Relaxed structures: Fm-3m TaN(100) on P21/m NbSe3(10-1)

11 cells of TaN(100) on 2 of NbSe3(10-1), with [013] along [010]; the film is strained by +4.4% and −0.7% in the plane and −0.5% along its normal. The learned potential PET-MAD placed the film on the substrate, for up to three pairs of terminations. DFT then relaxed up to 6 Å on each side of the interface, with the rest of the substrate held and the rest of the film rigid, and the same atoms of each slab alone.

The interface (66 N, 24 Nb, 72 Se and 66 Ta atoms), relaxed in r2SCAN+rVV10:
228
Lattice="-6.9922 0 0 -3.4961 -15.7132 0 0 0 44.8" pbc="T T F"
Se -6.121 -5.278 7.232
Se -2.625 -5.278 7.232
Se -7.868 -15.428 8.034
Se -4.372 -15.428 8.034
Se -7.863 -12.676 8.032
Se -4.367 -12.676 8.032
Se -4.373 -2.624 8.161
Se -0.877 -2.624 8.161
Se -7.867 -10.219 8.281
Se -4.37 -10.219 8.281
Se -6.12 -7.105 8.746
Se -2.624 -7.105 8.746
Nb -7.868 -5.155 9.223
Nb -4.372 -5.155 9.223
Nb -6.119 -1.075 9.432
Nb -2.623 -1.075 9.432
Nb -6.117 -11.581 9.718
Nb -2.621 -11.581 9.718
Se -9.614 -14.158 10.632
Se -6.118 -14.158 10.632
Se -6.119 -3.785 10.636
Se -2.623 -3.785 10.636
Se -6.12 -9.102 10.913
Se -2.624 -9.102 10.913
Se -4.372 -1.011 11.418
Se -0.876 -1.011 11.418
Se -7.865 -11.672 11.703
Se -4.369 -11.672 11.703
Se -7.865 -6.352 11.704
Se -4.369 -6.352 11.704
Nb -7.866 -14.249 12.606
Nb -4.37 -14.249 12.606
Nb -7.866 -9.058 12.9
Nb -4.37 -9.058 12.9
Nb -6.118 -4.979 13.111
Nb -2.622 -4.979 13.111
Se -4.37 -3.022 13.555
Se -0.874 -3.022 13.555
Se -9.614 -15.619 14.033
Se -6.118 -15.619 14.033
Se -6.118 -7.508 14.192
Se -2.622 -7.508 14.192
Se -9.614 -13.159 14.305
Se -6.118 -13.159 14.305
Se -6.118 -10.425 14.319
Se -2.622 -10.425 14.319
Se -7.866 -4.834 15.098
Se -4.37 -4.834 15.098
Se -6.118 -1.91 16.717
Se -2.622 -1.91 16.717
Se -7.866 -12.032 17.495
Se -4.37 -12.032 17.495
Se -7.866 -9.298 17.51
Se -4.37 -9.298 17.51
Se -7.866 -14.949 17.623
Se -4.37 -14.949 17.623
Se -7.866 -6.838 17.782
Se -4.37 -6.838 17.782
Se -6.118 -3.722 18.26
Se -2.622 -3.722 18.26
Nb -4.37 -1.765 18.703
Nb -0.874 -1.765 18.703
Nb -9.614 -13.399 18.915
Nb -6.118 -13.399 18.915
Nb -6.118 -8.208 19.209
Nb -2.622 -8.208 19.209
Se -2.646 -10.785 20.096
Se -6.097 -0.359 20.071
Se -2.637 -0.349 20.063
Se -6.147 -10.793 20.258
Se -6.108 -5.709 20.319
Se -2.586 -5.709 20.483
Se -7.905 -13.297 20.896
Se -4.343 -13.33 20.908
Se -7.87 -8.285 21.224
Se -4.372 -8.285 21.199
Se -4.364 -2.978 21.168
Se -0.84 -2.832 21.267
Nb -8.099 -10.882 22.184
Nb -4.217 -10.879 22.162
Nb -7.637 -5.589 22.342
Nb -4.532 -5.634 22.323
Nb -2.796 -1.446 22.535
Nb -5.896 -1.463 22.578
Se -7.845 -15.052 22.843
Se -4.353 -15.264 22.884
Se -6.124 -12.315 23.445
Se -2.632 -4.171 23.691
Se -9.619 -12.286 23.782
Se -6.196 -9.957 23.789
Se -2.591 -6.862 23.795
Se -6.1 -3.998 23.826
Se -2.769 -9.46 23.924
Se -6.003 -7.074 23.88
Se -0.853 -1.466 24.343
Se -4.285 -1.215 24.651
N -10.085 -14.495 26.315
N -4.553 -11.602 26.338
N -7.454 -6.181 26.285
Ta -2.356 -5.464 26.252
N -8.603 -10.407 26.494
N -5.742 -8.822 26.46
N -7.318 -13.024 26.585
Ta -9.545 -12.423 26.555
Ta -6.532 -10.784 26.61
Ta -3.623 -9.617 26.625
Ta -5.459 -6.745 26.569
N -4.53 -4.816 26.573
Ta -6.723 -4.093 26.641
Ta -7.974 -14.988 26.725
Ta -5.122 -13.668 26.665
Ta -7.965 -8.276 26.718
N -3.146 -7.457 26.718
N -1.786 -3.403 26.698
N -5.982 -15.659 26.755
Ta -3.861 -2.894 26.802
N -5.866 -1.958 26.818
Ta -0.498 -0.597 26.791
Ta -3.275 -14.434 28.638
Ta -4.52 -11.534 28.592
Ta -6.092 -8.9 28.601
Ta -7.286 -5.982 28.561
Ta -7.438 -13.2 28.743
Ta -8.851 -10.217 28.668
N -2.418 -5.48 28.66
N -3.44 -1.972 28.707
N -8.327 -15.358 28.775
N -5.296 -13.575 28.767
N -9.46 -12.335 28.8
N -6.731 -11.033 28.785
Ta -3.114 -7.615 28.765
N -5.225 -6.814 28.785
Ta -4.499 -4.7 28.808
N -6.675 -3.889 28.817
Ta -1.913 -3.409 28.835
N -0.584 -0.837 28.844
N -3.995 -9.505 28.865
N -8.058 -8.078 28.868
Ta -5.58 -2.011 28.87
Ta -6.154 -15.684 28.952
N -4.566 -11.629 30.829
N -5.92 -8.921 30.827
N -7.256 -5.903 30.804
N -3.255 -14.41 30.858
N -7.426 -12.943 30.901
N -8.702 -10.197 30.861
N -3.116 -7.362 30.921
N -4.51 -4.949 30.924
N -1.485 -3.049 30.922
Ta -3.699 -2.684 30.927
Ta -8.172 -15.072 30.988
Ta -5.349 -13.71 31.048
Ta -2.325 -5.246 31.029
Ta -6.415 -3.8 31.018
N -5.676 -1.588 30.964
N -2.972 -0.74 30.99
Ta -0.758 -0.749 31.019
Ta -9.488 -12.294 31.08
Ta -6.616 -10.909 31.073
Ta -3.778 -9.493 31.084
Ta -7.959 -8.048 31.087
Ta -5.353 -6.878 31.055
Ta -3.551 -14.752 33.072
Ta -7.683 -13.324 33.072
Ta -4.823 -11.895 33.072
Ta -8.954 -10.467 33.072
Ta -6.094 -9.038 33.072
Ta -3.233 -7.61 33.072
Ta -7.365 -6.181 33.072
Ta -4.505 -4.753 33.072
Ta -1.644 -3.324 33.072
Ta -5.776 -1.896 33.072
Ta -2.916 -0.468 33.072
N -8.491 -15.495 33.188
N -5.63 -14.066 33.188
N -9.762 -12.638 33.188
N -6.902 -11.209 33.188
N -4.041 -9.781 33.188
N -8.173 -8.352 33.188
N -5.313 -6.924 33.188
N -2.452 -5.495 33.188
N -6.584 -4.067 33.188
N -3.724 -2.638 33.188
N -0.863 -1.21 33.188
N -3.425 -14.556 35.233
N -7.557 -13.127 35.233
N -4.697 -11.699 35.233
N -8.828 -10.27 35.233
N -5.968 -8.842 35.233
N -3.108 -7.413 35.233
N -7.239 -5.985 35.233
N -4.379 -4.556 35.233
N -1.518 -3.128 35.233
N -5.65 -1.699 35.233
N -2.79 -0.271 35.233
Ta -8.359 -15.281 35.418
Ta -5.498 -13.852 35.418
Ta -9.63 -12.424 35.418
Ta -6.77 -10.995 35.418
Ta -3.909 -9.567 35.418
Ta -8.041 -8.138 35.418
Ta -5.18 -6.71 35.418
Ta -2.32 -5.282 35.418
Ta -6.452 -3.853 35.418
Ta -3.591 -2.424 35.418
Ta -0.731 -0.996 35.418
Ta -3.567 -14.775 37.343
Ta -7.699 -13.347 37.343
Ta -4.838 -11.918 37.343
Ta -8.97 -10.49 37.343
Ta -6.109 -9.061 37.343
Ta -3.249 -7.633 37.343
Ta -7.381 -6.204 37.343
Ta -4.52 -4.776 37.343
Ta -1.66 -3.348 37.343
Ta -5.792 -1.919 37.343
Ta -2.931 -0.49 37.343
N -8.484 -15.474 37.671
N -5.624 -14.045 37.671
N -9.755 -12.617 37.671
N -6.895 -11.188 37.671
N -4.035 -9.76 37.671
N -8.166 -8.331 37.671
N -5.306 -6.903 37.671
N -2.445 -5.474 37.671
N -6.577 -4.046 37.671
N -3.717 -2.617 37.671
N -0.856 -1.189 37.671

The strained slab of Fm-3m TaN(100) alone (66 N and 66 Ta atoms), relaxed in r2SCAN+rVV10:
132
Lattice="-6.9922 0 0 -3.4961 -15.7132 0 0 0 25.6" pbc="T T F"
N -7.259 -6.392 7.005
N -8.61 -10.354 7.06
N -5.809 -9.058 7.099
N -3.053 -7.673 7.109
N -1.679 -3.621 7.055
N -4.468 -11.749 7.169
N -4.458 -4.998 7.154
N -7.272 -13.17 7.32
N -5.846 -2.279 7.415
Ta -6.564 -11.056 7.54
Ta -3.705 -9.695 7.509
Ta -7.908 -8.364 7.498
Ta -5.183 -7.015 7.485
Ta -2.306 -5.684 7.485
Ta -6.587 -4.404 7.506
N -2.757 -0.578 7.525
N -10.104 -14.517 7.563
Ta -5.064 -13.719 7.649
Ta -9.369 -12.333 7.574
Ta -3.813 -3.021 7.569
Ta -0.921 -1.749 7.6
Ta -8.063 -15.059 7.691
Ta -8.698 -10.45 9.436
Ta -5.883 -9.07 9.437
Ta -3.049 -7.754 9.413
Ta -7.207 -6.373 9.424
Ta -1.599 -3.525 9.424
Ta -4.545 -11.96 9.529
Ta -4.366 -4.783 9.478
N -6.62 -11.204 9.637
N -3.837 -9.863 9.623
N -7.967 -8.42 9.644
N -5.075 -6.947 9.588
N -2.316 -5.662 9.588
N -6.522 -4.333 9.61
Ta -5.738 -2.251 9.632
N -0.812 -1.417 9.622
N -5.036 -0.253 9.565
N -5.223 -14.264 9.69
Ta -7.292 -13.371 9.662
N -9.361 -12.505 9.668
N -3.563 -2.635 9.671
Ta -2.867 -0.416 9.651
Ta -10.082 -14.506 9.799
N -5.791 -9.014 11.647
N -2.949 -7.673 11.628
N -7.095 -6.237 11.638
N -1.528 -3.658 11.607
N -4.534 -11.799 11.706
N -8.668 -10.461 11.66
N -4.27 -4.802 11.675
Ta -8.289 -15.409 11.759
N -3.507 -15.378 11.761
N -7.259 -13.267 11.792
Ta -6.39 -4.091 11.832
N -5.497 -1.918 11.78
Ta -0.721 -1.593 11.776
N -2.708 -0.53 11.77
Ta -5.144 -13.948 11.856
Ta -9.43 -12.573 11.883
Ta -6.588 -11.079 11.913
Ta -3.711 -9.697 11.909
Ta -7.853 -8.312 11.917
Ta -4.993 -6.914 11.911
Ta -2.225 -5.618 11.9
Ta -3.459 -2.679 11.898
Ta -3.466 -15.042 13.894
Ta -7.598 -13.613 13.894
Ta -4.737 -12.185 13.894
Ta -8.869 -10.756 13.894
Ta -6.009 -9.328 13.894
Ta -3.148 -7.899 13.894
Ta -7.28 -6.471 13.894
Ta -4.42 -5.042 13.894
Ta -1.559 -3.614 13.894
Ta -5.691 -2.186 13.894
Ta -2.83 -0.757 13.894
N -5.545 -14.355 14.01
N -9.677 -12.927 14.01
N -6.817 -11.498 14.01
N -3.956 -10.07 14.01
N -8.088 -8.642 14.01
N -5.227 -7.213 14.01
N -2.367 -5.785 14.01
N -6.499 -4.356 14.01
N -3.638 -2.928 14.01
N -0.778 -1.499 14.01
N -4.91 -0.071 14.01
N -3.34 -14.845 16.055
N -7.472 -13.416 16.055
N -4.612 -11.988 16.055
N -8.743 -10.559 16.055
N -5.883 -9.131 16.055
N -3.022 -7.703 16.055
N -7.154 -6.274 16.055
N -4.294 -4.846 16.055
N -1.433 -3.417 16.055
N -5.565 -1.989 16.055
N -2.705 -0.56 16.055
Ta -8.274 -15.57 16.24
Ta -5.413 -14.142 16.24
Ta -9.545 -12.713 16.24
Ta -6.684 -11.285 16.24
Ta -3.824 -9.856 16.24
Ta -7.956 -8.428 16.24
Ta -5.095 -6.999 16.24
Ta -2.235 -5.571 16.24
Ta -6.367 -4.142 16.24
Ta -3.506 -2.714 16.24
Ta -0.646 -1.285 16.24
Ta -3.482 -15.065 18.165
Ta -7.613 -13.636 18.165
Ta -4.753 -12.208 18.165
Ta -8.885 -10.779 18.165
Ta -6.024 -9.351 18.165
Ta -3.164 -7.922 18.165
Ta -7.296 -6.494 18.165
Ta -4.435 -5.065 18.165
Ta -1.575 -3.637 18.165
Ta -5.706 -2.208 18.165
Ta -2.846 -0.78 18.165
N -5.539 -14.335 18.493
N -9.67 -12.906 18.493
N -6.81 -11.478 18.493
N -3.949 -10.049 18.493
N -8.081 -8.621 18.493
N -5.221 -7.192 18.493
N -2.36 -5.764 18.493
N -6.492 -4.335 18.493
N -3.631 -2.907 18.493
N -0.771 -1.478 18.493
N -4.903 -0.05 18.493
